Relaxed surfaces of GaLi3Rh2 (P-3m1)

Miller indices refer to the conventional cell with roughly a = 4.2 Å, c = 5.1 Å. A slab's termination, or an adsorbate's site, needn't be the most stable one. Unless it was free, the lattice is the bulk crystal's, which may come from another functional.

A (11-22) slab (7 Ga, 21 Li and 14 Rh atoms), relaxed in r2SCAN with the first 14 atoms held:
42
Lattice="6.6896 0 0 0 7.2879 0 0 0 25.2018" pbc="T T F"
Ga 1.396 0 10.965
Li 4.741 3.644 10.965
Rh 1.987 4.859 11.443
Li 5.389 1.215 11.49
Li 2.77 2.429 12.077
Rh 6.172 6.073 12.123
Li 3.418 0 12.601
Ga 0.073 3.644 12.601
Rh 0.664 1.215 13.079
Li 4.066 4.859 13.125
Li 1.447 6.073 13.712
Rh 4.849 2.429 13.758
Ga 5.439 0 14.236
Li 2.095 3.644 14.236
Li 3.082 5.136 6.608
Li 6.554 6.337 7.028
Li 0.485 3.827 7.698
Ga 4.074 7.239 8.004
Li 1.482 1.224 8.094
Rh 4.758 4.847 8.355
Rh 5.338 2.388 8.849
Rh 2.065 6.057 8.789
Ga 2.713 3.683 9.326
Li 6.145 7.243 9.407
Rh 3.272 1.284 9.865
Li 0.03 4.833 9.907
Rh 0.722 2.406 10.324
Li 4.072 6.08 10.471
Li 2.764 1.208 14.731
Rh 6.114 4.882 14.878
Li 0.117 2.455 15.295
Rh 3.564 6.004 15.336
Li 0.69 0.045 15.794
Ga 4.123 3.605 15.875
Rh 4.771 1.23 16.413
Rh 1.498 4.9 16.353
Rh 2.078 2.441 16.847
Li 5.354 6.064 17.108
Ga 2.762 0.049 17.198
Li 6.351 3.461 17.504
Li 0.282 0.951 18.173
Li 3.754 2.152 18.594

A (0001) slab (6 Ga, 18 Li and 12 Rh atoms), relaxed in r2SCAN:
36
Lattice="4.2077 0 0 0 7.2879 0 0 0 29.9418" pbc="T T F"
Li 0 0.069 7.331
Li 2.104 5.563 7.85
Li 0 2.792 7.863
Rh 2.104 1.107 8.961
Rh 0 4.931 9.191
Ga 2.104 3.553 9.636
Ga 0 0.055 9.857
Rh 0 2.463 10.466
Rh 2.104 6.028 10.462
Li 2.104 1.178 11.505
Li 0 4.885 11.659
Li 2.104 3.61 12.274
Li 0 0.028 12.431
Li 0 2.449 13.19
Li 2.104 6.051 13.17
Rh 2.104 1.208 14.216
Rh 0 4.866 14.253
Ga 2.104 3.631 14.931
Ga 0 0.013 15.011
Rh 0 2.436 15.726
Rh 2.104 6.066 15.689
Li 2.104 1.195 16.752
Li 0 4.881 16.772
Li 2.104 3.616 17.511
Li 0 0.034 17.668
Li 2.104 6.047 18.282
Li 0 2.466 18.436
Rh 2.104 1.181 19.476
Rh 0 4.904 19.48
Ga 2.104 3.589 20.084
Ga 0 0.091 20.306
Rh 2.104 6.001 20.751
Rh 0 2.537 20.981
Li 2.104 0.852 22.079
Li 0 5.369 22.092
Li 2.104 3.575 22.611

A (11-22) slab (7 Ga, 21 Li and 14 Rh atoms), relaxed in r2SCAN with the first 18 atoms held:
42
Lattice="6.6896 0 0 0 7.2879 0 0 0 26.3761" pbc="T T F"
Li 4.093 6.073 11.028
Rh 0.806 2.429 11.074
Ga 1.396 0 11.552
Li 4.741 3.644 11.552
Rh 1.987 4.859 12.031
Li 5.389 1.215 12.077
Li 2.77 2.429 12.664
Rh 6.172 6.073 12.71
Li 3.418 0 13.188
Ga 0.073 3.644 13.188
Rh 0.664 1.215 13.666
Li 4.066 4.859 13.712
Rh 4.849 2.429 14.346
Li 1.447 6.073 14.299
Ga 5.439 0 14.824
Li 2.095 3.644 14.824
Li 2.743 1.215 15.348
Rh 6.03 4.859 15.302
Li 3.097 5.102 7.199
Li 6.574 6.35 7.608
Li 0.502 3.833 8.271
Ga 4.064 7.208 8.59
Li 1.451 1.236 8.769
Rh 4.785 4.832 8.939
Rh 2.059 6.043 9.374
Rh 5.423 2.398 9.512
Ga 2.736 3.679 9.919
Li 6.14 7.216 10
Rh 3.314 1.283 10.448
Li 0.038 4.81 10.501
Li 0.108 2.478 15.875
Rh 3.522 6.005 15.928
Li 0.695 0.072 16.376
Ga 4.1 3.609 16.458
Rh 1.413 4.89 16.864
Rh 4.777 1.245 17.002
Rh 2.05 2.456 17.437
Li 5.385 6.052 17.607
Ga 2.772 0.08 17.786
Li 6.334 3.455 18.105
Li 0.262 0.938 18.768
Li 3.739 2.186 19.177

A (02-21) slab (12 Ga, 36 Li and 24 Rh atoms), relaxed in r2SCAN:
72
Lattice="4.2077 0 0 0 22.0421 0 0 0 24.7276" pbc="T T F"
Li 0 7.248 6.632
Li 2.104 9.513 6.837
Li 2.104 12.885 7.724
Li 2.104 20.88 7.747
Li 0 2.01 7.807
Rh 0 4.969 7.76
Ga 2.104 6.153 8.302
Ga 0 17.718 8.272
Rh 0 9.613 8.383
Li 2.104 3.636 8.886
Rh 2.104 10.841 8.94
Li 0 14.71 8.876
Rh 2.104 18.57 9.13
Rh 0 21.906 9.114
Rh 0 7.274 9.158
Li 2.104 16.061 9.463
Ga 2.104 1.118 9.714
Ga 0 12.141 9.659
Li 2.104 8.525 9.789
Li 0 19.646 9.969
Li 0 4.814 10.134
Rh 2.104 13.379 10.298
Rh 0 2.303 10.464
Li 2.104 20.789 10.583
Rh 0 17.223 10.657
Rh 2.104 6.214 10.828
Li 0 9.728 10.847
Li 0 14.657 11.327
Li 2.104 11.008 11.41
Li 2.104 3.652 11.505
Li 0 22.001 11.57
Ga 2.104 18.36 11.678
Ga 0 7.289 11.773
Li 2.104 15.858 12.053
Rh 2.104 1.272 12.243
Rh 0 12.311 12.182
Rh 2.104 8.438 12.546
Rh 0 19.477 12.485
Li 0 4.89 12.674
Ga 0 2.388 13.05
Ga 2.104 13.46 12.954
Li 0 17.097 13.223
Li 2.104 20.79 13.157
Li 0 9.74 13.318
Li 2.104 6.091 13.4
Li 2.104 11.02 13.88
Rh 0 14.534 13.9
Rh 2.104 3.525 14.071
Li 0 22.002 14.145
Rh 2.104 18.445 14.264
Rh 0 7.369 14.43
Li 2.104 15.935 14.594
Li 2.104 1.103 14.758
Li 0 12.224 14.938
Ga 0 19.631 15.013
Ga 2.104 8.607 15.069
Li 0 4.688 15.264
Rh 0 2.179 15.597
Rh 2.104 13.475 15.57
Rh 2.104 20.884 15.613
Rh 0 9.907 15.788
Li 0 17.113 15.841
Li 2.104 6.039 15.851
Rh 2.104 11.135 16.345
Ga 0 14.596 16.426
Ga 2.104 3.031 16.455
Li 2.104 18.739 16.921
Li 0 7.863 17.004
Rh 2.104 15.779 16.967
Li 0 21.91 16.98
Li 0 11.235 17.89
Li 2.104 13.501 18.095

A (02-21) slab (18 Ga, 54 Li and 36 Rh atoms), relaxed in r2SCAN:
108
Lattice="4.2077 0 0 0 22.0421 0 0 0 29.8862" pbc="T T F"
Li 0 7.04 6.28
Li 2.104 8.976 7.174
Rh 0 4.948 7.518
Li 2.104 12.922 7.822
Li 2.104 20.982 7.776
Li 0 2.072 7.865
Ga 2.104 6.154 8.085
Ga 0 17.58 8.251
Rh 0 9.79 8.407
Li 2.104 3.669 8.814
Rh 0 7.35 8.835
Li 0 14.725 9.027
Rh 2.104 18.514 9.014
Rh 2.104 10.912 9.052
Rh 0 21.985 9.168
Li 2.104 16.032 9.588
Ga 2.104 1.178 9.815
Li 2.104 8.536 9.781
Ga 0 12.207 9.808
Li 0 4.839 9.885
Li 0 19.633 9.863
Rh 2.104 13.407 10.471
Rh 0 2.351 10.573
Rh 2.104 6.188 10.608
Rh 0 17.192 10.649
Li 2.104 20.793 10.582
Li 0 9.765 10.813
Li 2.104 3.652 11.477
Ga 0 7.276 11.486
Li 0 14.659 11.513
Ga 2.104 18.348 11.538
Li 2.104 11.016 11.552
Li 0 22.012 11.606
Li 2.104 15.882 12.242
Rh 2.104 1.293 12.339
Rh 0 12.322 12.342
Li 0 4.858 12.399
Rh 2.104 8.4 12.407
Rh 0 19.458 12.416
Ga 0 2.408 13.183
Li 2.104 6.026 13.235
Ga 2.104 13.452 13.17
Li 0 17.063 13.24
Li 2.104 20.812 13.219
Li 0 9.782 13.273
Rh 0 7.392 14.043
Rh 2.104 3.514 14.128
Li 2.104 11.003 14.089
Rh 0 14.542 14.127
Rh 2.104 18.426 14.056
Li 0 22.007 14.123
Li 0 4.88 14.936
Ga 2.104 8.525 14.933
Li 2.104 15.899 14.876
Li 2.104 1.144 14.951
Li 0 12.167 15.01
Ga 0 19.541 14.953
Rh 0 2.51 15.758
Li 2.104 6.059 15.763
Rh 0 9.641 15.83
Rh 2.104 13.524 15.759
Li 0 17.063 15.797
Rh 2.104 20.675 15.843
Li 2.104 11.004 16.646
Li 2.104 18.284 16.613
Li 0 -0.002 16.651
Ga 2.104 3.617 16.703
Li 0 7.254 16.667
Ga 0 14.614 16.716
Li 2.104 1.166 17.487
Rh 0 4.731 17.547
Rh 2.104 8.609 17.47
Rh 2.104 15.744 17.544
Rh 0 19.666 17.479
Li 0 12.184 17.644
Li 2.104 6.055 18.28
Ga 0 9.718 18.349
Li 0 17.05 18.334
Li 0 2.373 18.409
Li 2.104 13.408 18.374
Ga 2.104 20.79 18.4
Li 2.104 18.302 19.073
Rh 2.104 10.874 19.237
Rh 2.104 3.673 19.313
Li 0 7.273 19.304
Rh 0 21.879 19.278
Rh 0 14.659 19.416
Li 2.104 1.186 20.001
Li 2.104 8.433 20.023
Ga 0 4.846 20.071
Ga 2.104 15.859 20.078
Li 0 19.531 20.105
Li 0 12.034 20.298
Rh 2.104 6.081 20.719
Rh 0 17.154 20.834
Rh 0 9.553 20.872
Li 2.104 13.341 20.859
Li 0 2.355 21.072
Rh 2.104 20.717 21.051
Rh 2.104 18.276 21.48
Ga 2.104 10.486 21.635
Ga 0 21.913 21.801
Li 2.104 3.952 22.022
Li 0 7.085 22.11
Li 0 15.144 22.064
Rh 2.104 1.076 22.368
Li 0 19.091 22.713
Li 2.104 21.026 23.606

A (12-31) slab (16 Ga, 48 Li and 32 Rh atoms), relaxed in r2SCAN:
96
Lattice="8.9532 0 0 0.1093 13.3788 0 0 0 24.9912" pbc="T T F"
Li 0.792 10.636 6.439
Li 6.646 11.181 6.497
Li 5.808 4.219 6.766
Li 6.698 7.858 7.225
Li 0.421 3.703 7.253
Ga 8.49 0.364 7.373
Li 4.76 1.788 7.715
Li 1.886 7.985 8.047
Rh 7.275 2.455 8.156
Rh 7.984 9.691 8.238
Ga 2.957 10.703 8.441
Rh 5.491 10.1 8.457
Ga 3.019 3.875 8.585
Rh 0.568 11.725 8.582
Li 7.544 5.236 8.747
Li 2.016 0.458 8.829
Rh 1.198 5.59 9.049
Li 7.006 12.148 8.974
Li 4.116 6.269 9.062
Rh 5.39 3.899 9.201
Li 4.517 12.678 9.234
Rh 8.491 7.484 9.342
Rh 8.392 0.691 9.736
Li 0.789 2.918 9.806
Ga 6.068 8.056 9.896
Rh 3.699 8.888 10.005
Li 1.016 9.569 10.02
Ga 5.95 1.402 10.053
Rh 3.591 2.048 10.189
Li 7.459 10.158 10.554
Li 7.435 3.443 10.727
Rh 2.476 11.507 10.722
Li 1.803 7.341 10.85
Li 5.039 10.817 10.884
Rh 2.425 4.466 10.973
Rh 6.572 5.975 11.195
Ga 0.112 12.115 11.161
Ga 8.989 5.488 11.349
Li 1.504 0.852 11.443
Rh 6.647 12.811 11.432
Li 4.817 4.181 11.545
Li 4.066 6.628 11.649
Li 4.084 13.346 11.727
Li 8.088 7.974 11.848
Li 8.022 1.382 12.099
Rh 5.509 8.632 12.291
Ga 3.057 9.512 12.31
Rh 5.459 1.933 12.432
Rh 0.637 10.147 12.559
Ga 3.04 2.567 12.681
Rh 0.588 3.447 12.7
Li 7.028 10.698 12.892
Li 6.962 4.106 13.143
Li 2.031 5.452 13.342
Li 2.121 12.113 13.265
Li 1.279 7.899 13.446
Li 4.592 11.228 13.548
Ga 6.06 6.591 13.642
Rh 8.512 12.647 13.56
Rh 8.477 6.104 13.796
Ga 6.094 13.343 13.83
Rh 3.671 7.613 14.019
Li 1.057 1.263 14.107
Li 4.294 4.738 14.141
Rh 3.62 0.573 14.27
Li 7.614 8.637 14.265
Li 7.59 1.921 14.437
Rh 2.505 10.031 14.803
Ga 0.146 10.677 14.939
Li 5.08 2.511 14.971
Rh 2.397 3.192 14.987
Ga 8.982 4.024 15.096
Li 5.307 9.162 15.185
Rh 6.658 11.389 15.255
Rh 6.558 4.595 15.65
Rh 0.706 8.18 15.79
Li 1.688 12.78 15.758
Li 1.981 5.811 15.929
Rh 4.898 6.49 15.942
Li 8.153 13.31 16.017
Li 7.505 6.843 16.244
Li 4.081 11.622 16.162
Rh 5.529 0.355 16.409
Ga 3.077 8.204 16.406
Rh 0.606 1.98 16.534
Ga 3.139 1.376 16.55
Rh 7.066 2.389 16.753
Rh 7.775 9.625 16.835
Li 4.211 4.094 16.944
Li 1.336 10.291 17.276
Ga 6.56 11.715 17.618
Li 5.676 8.377 17.738
Li 8.352 4.222 17.766
Li 0.288 7.861 18.225
Li 8.403 0.898 18.494
Li 5.304 1.444 18.552

A (0001) slab (3 Ga, 9 Li and 6 Rh atoms), relaxed in r2SCAN with the first 8 atoms held:
18
Lattice="4.2077 0 0 -2.1038 3.644 0 0 0 29.1084" pbc="T T F"
Li 2.104 1.215 11.537
Li 0 0 12.371
Li 0 2.429 13.204
Rh 2.104 1.215 14.211
Ga 0 0 14.971
Rh 0 2.429 15.731
Li 2.104 1.215 16.738
Li 0 0 17.571
Li 0 0 7.085
Li 0 2.429 8.13
Rh 2.104 1.215 8.982
Ga 0 0 9.746
Rh 0 2.429 10.554
Li 0 2.429 18.343
Rh 2.104 1.215 19.419
Ga 0 0 20.241
Rh 0 2.429 20.762
Li 2.104 1.215 22.035

A (11-20) slab (5 Ga, 15 Li and 10 Rh atoms), relaxed in r2SCAN:
30
Lattice="5.2006 0 0 0 7.2879 0 0 0 22.7554" pbc="T T F"
Li 1.779 2.459 6.629
Li 3.422 4.829 6.629
Li 2.6 0 7.223
Rh 4.572 2.433 7.289
Rh 0.629 4.855 7.289
Ga 0 0 7.364
Li 2.6 3.644 8.888
Rh 0.912 1.236 9.298
Li 3.527 1.263 9.274
Li 1.674 6.025 9.274
Rh 4.288 6.052 9.298
Ga 0 3.644 9.355
Ga 0 0 11.378
Li 2.6 0 11.378
Rh 4.474 2.392 11.378
Li 1.836 2.519 11.378
Li 3.364 4.769 11.378
Rh 0.727 4.896 11.378
Ga 0 3.644 13.4
Rh 0.912 1.236 13.457
Li 3.527 1.263 13.482
Li 1.674 6.025 13.482
Rh 4.288 6.052 13.457
Li 2.6 3.644 13.867
Ga 0 0 15.392
Li 2.6 0 15.532
Rh 4.572 2.433 15.466
Rh 0.629 4.855 15.466
Li 1.779 2.459 16.127
Li 3.422 4.829 16.127

A (13-41) slab (11 Ga, 33 Li and 22 Rh atoms), relaxed in r2SCAN with the first 27 atoms held:
66
Lattice="6.6896 0 0 2.5735 12.0148 0 0 0 25.2327" pbc="T T F"
Li 4.02 1.321 10.636
Li 2.596 5.366 10.649
Ga 7.94 9.351 10.642
Rh 2.056 2.836 11.118
Li 5.918 10.91 11.138
Rh 7.207 6.969 11.159
Ga 1.323 0.453 11.634
Li 6.667 4.438 11.628
Li 5.243 8.483 11.641
Li 5.991 2.012 12.13
Rh 4.702 5.953 12.11
Rh 3.164 10.086 12.151
Ga 3.97 3.57 12.627
Li 2.624 7.555 12.62
Li 7.889 11.6 12.633
Rh 3.238 1.188 13.143
Li 1.948 5.129 13.123
Rh 7.349 9.07 13.102
Li 1.273 2.702 13.625
Ga 6.616 6.687 13.619
Li 5.27 10.672 13.612
Rh 0.732 0.172 14.094
Rh 5.884 4.305 14.135
Li 4.595 8.246 14.115
Li 5.344 1.775 14.604
Li 3.92 5.82 14.617
Ga 2.573 9.804 14.611
Li 6.438 9 6.234
Li 3.172 8.939 6.729
Li 7.654 6.584 7.025
Li 5.151 4.269 7.313
Rh 4.808 7.059 7.449
Ga 3.052 11.608 7.791
Li 4.535 0.738 8.057
Rh 3.212 5.308 8.24
Rh 8.07 9.923 8.203
Li 5.7 10.653 8.27
Ga 2.765 2.954 8.713
Rh 6.46 8.155 8.847
Li 7.37 4.928 9.112
Li 2.379 7.486 9.087
Rh 1.986 0.703 9.227
Li 6.666 2.238 9.445
Li 3.814 9.598 9.576
Ga 5.096 6.195 9.743
Rh 4.66 3.795 10.121
Rh 8.742 11.684 10.099
Rh 3.302 3.326 15.143
Rh 1.78 7.457 15.105
Ga 2.884 0.932 15.523
Li 1.267 4.909 15.843
Li 6.636 9.532 15.793
Rh 5.938 6.503 16.05
Li 0.582 2.101 16.234
Rh 4.252 10.863 16.277
Li 8.314 11.62 16.289
Ga 5.2 4.228 16.54
Rh 4.792 1.847 16.972
Rh 2.655 9.1 16.966
Li 3.554 6.572 17.152
Ga 7.572 7.507 17.437
Rh 6.021 11.861 17.664
Li 2.874 2.825 17.933
Li 5.041 8.822 17.907
Li 3.465 11.912 18.426
Li 7.689 10.06 18.6

A (12-31) slab (8 Ga, 24 Li and 16 Rh atoms), relaxed in r2SCAN with the first 18 atoms held:
48
Lattice="6.6896 0 0 -0.0731 8.9529 0 0 0 24.7419" pbc="T T F"
Li 2.596 5.003 10.48
Rh 2.056 2.436 10.666
Ga 1.323 0.011 10.915
Rh 0.518 6.539 11.164
Li -0.023 3.972 11.35
Li 5.991 1.505 11.581
Li 5.243 7.991 11.811
Rh 4.702 5.424 11.997
Ga 3.97 2.999 12.246
Rh 3.238 0.574 12.496
Li 2.624 6.96 12.682
Li 1.948 4.493 12.912
Li 1.273 2.026 13.143
Rh 0.659 8.412 13.329
Ga 6.616 5.987 13.578
Rh 5.884 3.562 13.827
Li 5.344 0.995 14.013
Li 4.595 7.481 14.243
Li 2.151 8.133 6.272
Li 5.098 4.359 7.151
Li 4.643 1.085 7.334
Rh 3.898 7.765 8.1
Rh 3.239 5.353 8.205
Ga 2.776 2.855 8.328
Li 1.243 6.921 8.55
Rh 2.124 0.438 8.567
Li 0.708 4.427 8.933
Li 0.005 1.951 8.994
Rh 6.093 8.38 9.237
Ga 5.277 5.988 9.615
Rh 4.69 3.547 9.759
Li 4.113 0.943 9.966
Li 3.182 7.43 10.337
Li 3.923 4.987 14.62
Rh 3.319 2.411 14.663
Ga 2.671 0.012 14.86
Rh 1.854 6.547 15.017
Li 1.388 3.983 15.507
Li 0.625 1.493 15.706
Li 6.511 7.939 15.819
Ga 5.224 2.995 16.118
Rh 5.983 5.464 16.131
Rh 4.585 0.54 16.353
Rh 3.82 6.982 16.587
Ga 1.392 6.18 17.321
Li 3.739 4.606 17.542
Li 2.624 8.834 17.846
Li 5.596 7.19 18.302

A (31-41) slab (11 Ga, 33 Li and 22 Rh atoms), relaxed in r2SCAN with the first 24 atoms held:
66
Lattice="6.6896 0 0 -2.5735 12.0148 0 0 0 25.0813" pbc="T T F"
Ga 5.366 0.453 10.642
Rh 0.806 5.042 10.828
Li 2.743 9.482 10.967
Li 0.698 2.012 11.138
Li 2.77 6.556 11.31
Rh -1.983 10.997 11.449
Ga 2.72 3.57 11.634
Rh 4.849 8.159 11.82
Li 2.669 0.584 11.959
Li 4.741 5.129 12.13
Li 0.123 9.673 12.302
Rh 4.634 2.099 12.441
Ga 0.073 6.687 12.627
Rh 2.202 11.276 12.812
Li 0.023 3.702 12.951
Li 2.095 8.246 13.123
Li 0.05 0.776 13.294
Rh 1.987 5.216 13.433
Ga 4.116 9.804 13.619
Rh 2.129 2.378 13.804
Li 4.066 6.819 13.943
Li -0.552 11.363 14.115
Li 4.093 3.893 14.286
Rh -0.659 8.333 14.425
Li -2.484 11.89 6.635
Li 3.671 6.455 7.046
Rh 4.449 9.224 7.353
Li 3.975 0.285 7.67
Li 1.572 9.059 7.711
Li -0.723 4.911 7.818
Ga 4.145 3.067 7.923
Rh -0.611 7.563 8.094
Rh 5.925 1.565 8.527
Li 1.403 3.156 8.656
Ga 1.375 6.236 8.753
Rh 3.395 10.865 8.814
Li 1.378 0.271 9.232
Li 3.446 7.807 9.179
Rh 3.278 4.822 9.343
Ga -1.293 9.391 9.699
Rh 3.397 1.882 9.883
Li -1.318 6.301 10.015
Li 0.902 10.81 10.019
Li 5.461 3.449 10.262
Rh 0.675 7.953 10.435
Ga 4.067 0.898 14.51
Rh -0.539 5.423 14.803
Li 1.385 9.927 14.978
Li 1.453 7.067 15.219
Li 5.913 2.525 15.287
Rh 3.45 11.493 15.361
Ga 1.426 3.981 15.54
Rh 3.555 8.535 15.911
Li 3.361 5.564 16.069
Li 1.298 1.087 16.19
Rh 3.427 2.465 16.405
Ga -1.22 7.127 16.5
Li -1.228 10.182 16.53
Rh 0.978 11.849 16.645
Rh 0.778 5.806 17.146
Ga 2.73 10.321 17.32
Li 0.915 8.439 17.429
Li 5.253 4.345 17.468
Li 5.262 1.125 17.844
Rh 2.376 4.101 17.867
Li 3.18 6.864 18.212
